Relaxed structures: Fm-3m KCl(100) on Pnna GeAsSe(001)

5 cells of KCl(100) on 2 of GeAsSe(001), with [031] along [100]; the film is strained by +3.3% and +3.2% in the plane and −0.7% along its normal. The learned potential PET-MAD placed the film on the substrate, for up to three pairs of terminations. DFT then relaxed up to 6 Å on each side of the interface, with the rest of the substrate held and the rest of the film rigid, and the same atoms of each slab alone.

The interface (32 As, 30 Cl, 32 Ge, 30 K and 32 Se atoms), relaxed in r2SCAN+rVV10:
156
Lattice="10.1823 0 0 0 10.1889 0 0 0 53.76" pbc="T T F"
Se 4.739 1.583 6.938
Se 9.83 1.583 6.938
Se 2.9 8.609 6.935
Se 7.992 8.609 6.935
As 2.148 4.232 7.213
As 7.239 4.232 7.213
As 0.402 5.965 7.212
As 5.493 5.965 7.212
Ge 3.823 0 8.42
Ge 8.914 0 8.42
Ge 1.03 2.556 8.612
Ge 6.122 2.556 8.612
Ge 1.521 7.64 8.613
Ge 6.612 7.64 8.613
Ge 3.821 5.096 8.816
Ge 8.912 5.096 8.816
As 2.145 0.879 10.012
As 7.237 0.879 10.012
As 0.406 9.315 10.017
As 5.497 9.315 10.017
Se 4.718 3.491 10.291
Se 9.809 3.491 10.291
Se 2.925 6.698 10.291
Se 8.016 6.698 10.291
Se 2.181 3.502 12.914
Se 7.272 3.502 12.914
Se 0.365 6.687 12.914
Se 5.456 6.687 12.914
As 4.691 0.873 13.149
As 9.783 0.873 13.149
As 2.945 9.316 13.149
As 8.037 9.316 13.149
Ge 1.273 5.094 14.4
Ge 6.364 5.094 14.4
Ge 3.595 2.547 14.576
Ge 8.687 2.547 14.576
Ge 4.041 7.642 14.576
Ge 9.133 7.642 14.576
Ge 1.273 0 14.751
Ge 6.364 0 14.751
As 4.691 4.222 16.002
As 9.783 4.222 16.002
As 2.945 5.967 16.002
As 8.037 5.967 16.002
Se 2.181 1.592 16.237
Se 7.272 1.592 16.237
Se 0.365 8.597 16.237
Se 5.456 8.597 16.237
Se 4.726 1.592 18.836
Se 9.818 1.592 18.836
Se 2.91 8.597 18.836
Se 8.002 8.597 18.836
As 2.146 4.222 19.071
As 7.237 4.222 19.071
As 0.4 5.967 19.071
As 5.491 5.967 19.071
Ge 3.818 0 20.322
Ge 8.909 0 20.322
Ge 1.05 2.547 20.497
Ge 6.141 2.547 20.497
Ge 1.496 7.642 20.497
Ge 6.587 7.642 20.497
Ge 3.818 5.094 20.673
Ge 8.909 5.094 20.673
As 2.146 0.873 21.924
As 7.237 0.873 21.924
As 0.4 9.316 21.924
As 5.491 9.316 21.924
Se 4.726 3.502 22.159
Se 9.818 3.502 22.159
Se 2.91 6.687 22.159
Se 8.002 6.687 22.159
Se 0.362 6.696 24.737
Se 2.197 3.484 24.769
Se 7.251 3.498 24.825
Se 5.46 6.698 24.848
As 9.745 0.87 25.015
As 2.992 9.317 25.041
As 4.729 0.878 25.1
As 7.993 9.322 25.071
Ge 1.277 5.102 26.215
Ge 6.358 5.09 26.316
Ge 9.145 7.628 26.421
Ge 8.688 2.549 26.467
Ge 3.574 2.551 26.472
Ge 4.051 7.653 26.508
Ge 1.266 10.186 26.58
Ge 6.374 0.003 26.737
As 4.654 4.235 27.897
As 9.821 4.232 27.852
As 2.906 5.963 27.87
As 8.074 5.959 27.873
Se 2.159 1.557 28.11
Se 0.355 8.609 28.08
Se 7.347 1.597 28.19
Se 5.421 8.607 28.212
Cl 4.455 6.293 31.233
Cl 6.458 0.141 31.32
K 9.518 1.143 31.279
K 5.456 3.205 31.323
Cl 8.475 4.199 31.262
K 1.374 5.263 31.335
K 7.483 7.287 31.309
K 3.411 9.369 31.272
Cl 2.399 2.271 31.387
Cl 0.37 8.272 31.414
K 6.471 0.153 34.407
Cl 9.521 1.177 34.38
K 2.398 2.195 34.433
Cl 5.457 3.22 34.397
K 8.51 4.227 34.389
Cl 1.381 5.254 34.403
K 4.433 6.276 34.377
Cl 7.485 7.279 34.391
K 0.364 8.312 34.444
Cl 3.421 9.329 34.379
Cl 6.472 0.156 37.499
K 9.527 1.175 37.499
Cl 2.399 2.194 37.499
K 5.454 3.213 37.499
Cl 8.509 4.232 37.499
K 1.381 5.25 37.499
Cl 4.436 6.269 37.499
K 7.49 7.288 37.499
Cl 0.363 8.307 37.499
K 3.417 9.326 37.499
K 6.472 0.156 40.598
Cl 9.527 1.175 40.598
K 2.399 2.194 40.598
Cl 5.454 3.213 40.598
K 8.509 4.232 40.598
Cl 1.381 5.25 40.598
K 4.436 6.269 40.598
Cl 7.49 7.288 40.598
K 0.363 8.307 40.598
Cl 3.417 9.326 40.598
Cl 6.466 0.16 43.702
K 9.54 1.168 43.704
Cl 2.393 2.198 43.702
K 5.467 3.206 43.704
Cl 8.503 4.235 43.702
K 1.394 5.243 43.704
Cl 4.43 6.273 43.702
K 7.503 7.281 43.704
Cl 0.357 8.311 43.702
K 3.43 9.319 43.704
K 6.475 0.158 46.78
Cl 9.528 1.18 46.803
K 2.402 2.196 46.78
Cl 5.455 3.218 46.803
K 8.511 4.234 46.78
Cl 1.382 5.256 46.803
K 4.438 6.271 46.78
Cl 7.491 7.293 46.803
K 0.365 8.309 46.78
Cl 3.418 9.331 46.803

The strained slab of Fm-3m KCl(100) alone (30 Cl and 30 K atoms), relaxed in r2SCAN+rVV10:
60
Lattice="10.1823 0 0 0 10.1889 0 0 0 28.8" pbc="T T F"
Cl 6.463 0.161 6.648
Cl 2.391 2.2 6.645
Cl 8.498 4.235 6.649
Cl 0.354 8.311 6.644
K 9.514 1.168 6.678
K 5.445 3.22 6.681
K 1.369 5.253 6.683
Cl 4.429 6.278 6.651
K 7.479 7.285 6.678
K 3.419 9.336 6.676
K 6.468 0.152 9.747
Cl 9.525 1.178 9.747
K 2.405 2.198 9.745
Cl 5.453 3.215 9.748
K 8.517 4.228 9.742
Cl 1.381 5.254 9.75
K 4.444 6.271 9.741
Cl 7.491 7.288 9.747
K 0.367 8.306 9.747
Cl 3.418 9.329 9.747
Cl 6.474 0.154 12.852
K 9.528 1.173 12.852
Cl 2.401 2.192 12.852
K 5.456 3.211 12.852
Cl 8.51 4.23 12.852
K 1.383 5.249 12.852
Cl 4.437 6.268 12.852
K 7.492 7.287 12.852
Cl 0.364 8.306 12.852
K 3.419 9.324 12.852
K 6.474 0.154 15.951
Cl 9.528 1.173 15.951
K 2.401 2.192 15.951
Cl 5.456 3.211 15.951
K 8.51 4.23 15.951
Cl 1.383 5.249 15.951
K 4.437 6.268 15.951
Cl 7.492 7.287 15.951
K 0.364 8.306 15.951
Cl 3.419 9.324 15.951
Cl 6.468 0.158 19.055
K 9.541 1.166 19.057
Cl 2.395 2.196 19.055
K 5.468 3.204 19.057
Cl 8.504 4.234 19.055
K 1.395 5.242 19.057
Cl 4.431 6.272 19.055
K 7.505 7.28 19.057
Cl 0.358 8.309 19.055
K 3.432 9.317 19.057
K 6.476 0.157 22.133
K 2.403 2.194 22.133
K 8.513 4.232 22.133
K 4.44 6.27 22.133
K 0.367 8.308 22.133
Cl 9.529 1.179 22.157
Cl 5.456 3.216 22.157
Cl 1.383 5.254 22.157
Cl 7.493 7.292 22.157
Cl 3.42 9.33 22.157
